Relaxed structures from a DFT study of these cases:
- solid Al(C13H35N3Si3)Cl (C13H35N3Si3 has SMILES C[Si](C)(C)[N-]CCN(CC[N-][Si](C)(C)C)[Si](C)(C)C); molecular crystal, 4 formula units per primitive cell
- gaseous Al(C13H35N3Si3)Cl (C13H35N3Si3 has SMILES C[Si](C)(C)[N-]CCN(CC[N-][Si](C)(C)C)[Si](C)(C)C); 4 formula units per primitive cell

They can include metastable forms, forms that only their symmetry keeps from distorting, and reference structures, such as a clean host or a free molecule. Many lattices were held, and may come from another functional.

The crystal (Al(C13H35N3Si3)Cl), relaxed in rev-vdW-DF2 with the lattice free:
{"group": "P2_1/c", "cell": {"a": 16.165, "b": 10.135, "c": 13.244, "beta": 92.2}, "sites": [["Al", "4e", 0.2668, 0.6212, 0.7298], ["C", "4e", 0.0109, 0.5802, 0.7739], ["C", "4e", 0.0595, 0.7462, 0.4524], ["C", "4e", 0.14, 0.0989, 0.9664], ["C", "4e", 0.1402, 0.0211, 0.4289], ["C", "4e", 0.1649, 0.6737, 0.2436], ["C", "4e", 0.1967, 0.2099, 0.1735], ["C", "4e", 0.2477, 0.6074, 0.2229], ["C", "4e", 0.2809, 0.7198, 0.0634], ["C", "4e", 0.2909, 0.6375, 0.5292], ["C", "4e", 0.3173, 0.19, 0.998], ["C", "4e", 0.4181, 0.0216, 0.6331], ["C", "4e", 0.4418, 0.6399, 0.3284], ["C", "4e", 0.481, 0.7317, 0.6268], ["Cl", "4e", 0.352, 0.5155, 0.8322], ["H", "4e", 0.0135, 0.1643, 0.7711], ["H", "4e", 0.0179, 0.7044, 0.0047], ["H", "4e", 0.0226, 0.6691, 0.4129], ["H", "4e", 0.0289, 0.5031, 0.7201], ["H", "4e", 0.0407, 0.0414, 0.6826], ["H", "4e", 0.0857, 0.0492, 0.9967], ["H", "4e", 0.0918, 0.0588, 0.478], ["H", "4e", 0.1082, 0.6958, 0.4985], ["H", "4e", 0.1208, 0.1982, 0.9411], ["H", "4e", 0.1275, 0.6839, 0.1717], ["H", "4e", 0.1297, 0.606, 0.2913], ["H", "4e", 0.1427, 0.1664, 0.2097], ["H", "4e", 0.1552, 0.1006, 0.376], ["H", "4e", 0.1577, 0.0442, 0.8985], ["H", "4e", 0.178, 0.1906, 0.6476], ["H", "4e", 0.1963, 0.0023, 0.4765], ["H", "4e", 0.215, 0.6932, 0.0547], ["H", "4e", 0.2393, 0.5192, 0.1746], ["H", "4e", 0.2471, 0.2206, 0.2317], ["H", "4e", 0.2574, 0.6301, 0.4547], ["H", "4e", 0.2772, 0.5763, 0.2956], ["H", "4e", 0.3011, 0.2102, 0.4706], ["H", "4e", 0.3158, 0.6511, 0.0164], ["H", "4e", 0.3344, 0.132, 0.9313], ["H", "4e", 0.3567, 0.6163, 0.5159], ["H", "4e", 0.373, 0.198, 0.0483], ["H", "4e", 0.3773, 0.092, 0.6707], ["H", "4e", 0.4019, 0.0228, 0.5515], ["H", "4e", 0.4133, 0.5562, 0.3671], ["H", "4e", 0.4257, 0.7319, 0.3674], ["H", "4e", 0.4542, 0.2437, 0.3522], ["H", "4e", 0.4692, 0.6298, 0.6516], ["H", "4e", 0.4746, 0.7354, 0.5438], ["H", "4e", 0.4821, 0.0582, 0.6432], ["H", "4e", 0.4904, 0.127, 0.1639], ["N", "4e", 0.181, 0.6987, 0.7938], ["N", "4e", 0.2574, 0.5476, 0.6044], ["N", "4e", 0.3053, 0.7039, 0.1744], ["Si", "4e", 0.1011, 0.6306, 0.8602], ["Si", "4e", 0.2288, 0.1084, 0.0625], ["Si", "4e", 0.4131, 0.6471, 0.1903]]}

A free molecule (1 Al, 13 C, 1 Cl, 35 H, 3 N and 3 Si atoms), relaxed in rev-vdW-DF2:
56
pbc="F F F"
H -2.859 -1.102 -1.135
H -1.787 0.158 -1.764
H 0.815 3.213 -1.03
H 1.228 2.839 0.652
H -3.097 1.102 0.124
H -2.674 -0.319 1.131
H -1.316 2.186 -0.917
H -1.198 3.192 0.548
H -2.355 -4.918 -0.368
H -3.238 -3.383 -0.283
H -2.104 -3.824 1.016
H -0.309 -2.77 -3.412
H -1.196 -4.286 -3.113
H -2.069 -2.739 -3.162
H 0.724 -4.906 -0.763
H 1.628 -3.401 -1.041
H 0.969 -3.751 0.573
H 3.868 -0.897 -2.613
H 2.124 -1.229 -2.495
H 3.16 -1.333 -1.043
H 3.352 1.92 -3.873
H 2.224 3.046 -3.096
H 1.609 1.548 -3.837
H 5.068 1.741 -1.342
H 4.34 1.256 0.214
H 3.982 2.855 -0.483
H -2.526 -0.628 3.383
H -1.366 -0.081 4.609
H -0.787 -1.015 3.213
H -2.815 2.692 3.994
H -3.624 2.071 2.543
H -2.566 3.502 2.437
H 0.32 2.31 4.322
H 0.489 3.214 2.802
H 1.248 1.603 2.979
Cl 1.607 -1.1 1.792
N -0.796 -1.326 -0.569
N 1.233 1.144 -0.664
C -1.966 -0.499 -0.886
C 0.707 2.44 -0.243
C -2.311 0.356 0.34
C -0.791 2.298 0.044
C -2.267 -3.859 -0.073
C -1.133 -3.221 -2.835
C 0.769 -3.834 -0.505
C 2.98 -0.769 -1.973
C 2.44 1.977 -3.255
C 4.152 1.794 -0.73
C -1.505 -0.243 3.527
C -2.688 2.517 2.913
C 0.361 2.206 3.225
N -1.074 1.052 0.854
Al 0.412 -0.221 0.227
Si -0.846 -3.009 -0.982
Si 2.668 1.052 -1.627
Si -1.215 1.382 2.648

A free molecule (1 Al, 13 C, 1 Cl, 35 H, 3 N and 3 Si atoms), relaxed in rev-vdW-DF2:
56
pbc="F F F"
H -2.952 -0.933 1.08
H -1.947 -1.601 -0.216
H 0.701 -0.966 -3.256
H 1.258 0.659 -2.821
H -3.088 0.434 -1.068
H -2.573 1.338 0.391
H -1.406 -0.716 -2.205
H -1.171 0.774 -3.153
H -2.348 -0.385 4.926
H -3.237 -0.156 3.408
H -1.986 1.017 3.887
H -1.465 -3.196 4.149
H -2.341 -3.091 2.608
H -0.611 -3.504 2.615
H 0.675 -1.063 4.858
H 1.539 -1.354 3.332
H 1.035 0.296 3.762
H 4.941 -1.626 -1.829
H 4.323 -0.051 -1.261
H 3.914 -0.639 -2.89
H 3.66 -2.945 0.751
H 1.929 -2.723 1.096
H 3.064 -1.353 1.268
H 1.989 -3.114 -3.206
H 1.317 -3.883 -1.747
H 3.054 -4.025 -2.119
H -2.231 3.552 0.789
H -0.975 4.698 0.284
H -0.511 3.221 1.156
H -2.47 4.326 -2.508
H -3.405 2.931 -1.937
H -2.365 2.784 -3.377
H 1.487 2.92 -1.477
H 0.678 4.364 -2.128
H 0.715 2.872 -3.091
Cl 1.748 1.595 1.169
N -0.846 -0.562 1.309
N 1.163 -0.72 -1.178
C -2.043 -0.739 0.479
C 0.666 -0.204 -2.451
C -2.283 0.548 -0.32
C -0.802 0.201 -2.283
C -2.245 -0.054 3.879
C -1.377 -2.875 3.098
C 0.737 -0.762 3.799
C 4.069 -0.951 -1.844
C 2.819 -2.239 0.659
C 2.19 -3.341 -2.146
C -1.203 3.626 0.403
C -2.441 3.232 -2.374
C 0.624 3.264 -2.067
N -1.008 0.981 -1.004
Al 0.422 0.175 0.23
Si -0.921 -1.048 2.971
Si 2.529 -1.782 -1.141
Si -0.994 2.793 -1.259
